Relaxed structures from a DFT study of a free-standing 0.45 nm diameter [0001] nanowire of Pd2Si (P-62m); 4 atoms per repeat

They can include metastable forms, forms that only their symmetry keeps from distorting, and reference structures, such as a clean host or a free molecule. Many lattices were held, and may come from another functional.

A wire (2 Pd and 2 Si atoms), relaxed in PBEsol:
4
Lattice="3.5042 0 0 0 14.8 0 0 -7.4 12.8172" pbc="T F F"
Pd 0.026 4.509 4.895
Si 0.026 2.504 5.997
Si 0.025 4.707 7.174
Pd 1.778 3.08 7.569

A wire (2 Pd and 2 Si atoms), relaxed in r2SCAN:
4
Lattice="3.5042 0 0 0 14.8 0 0 -7.4 12.8172" pbc="T F F"
Pd 0 4.567 4.906
Si 0 2.529 5.962
Si 0 4.672 7.2
Pd 1.752 3.032 7.566
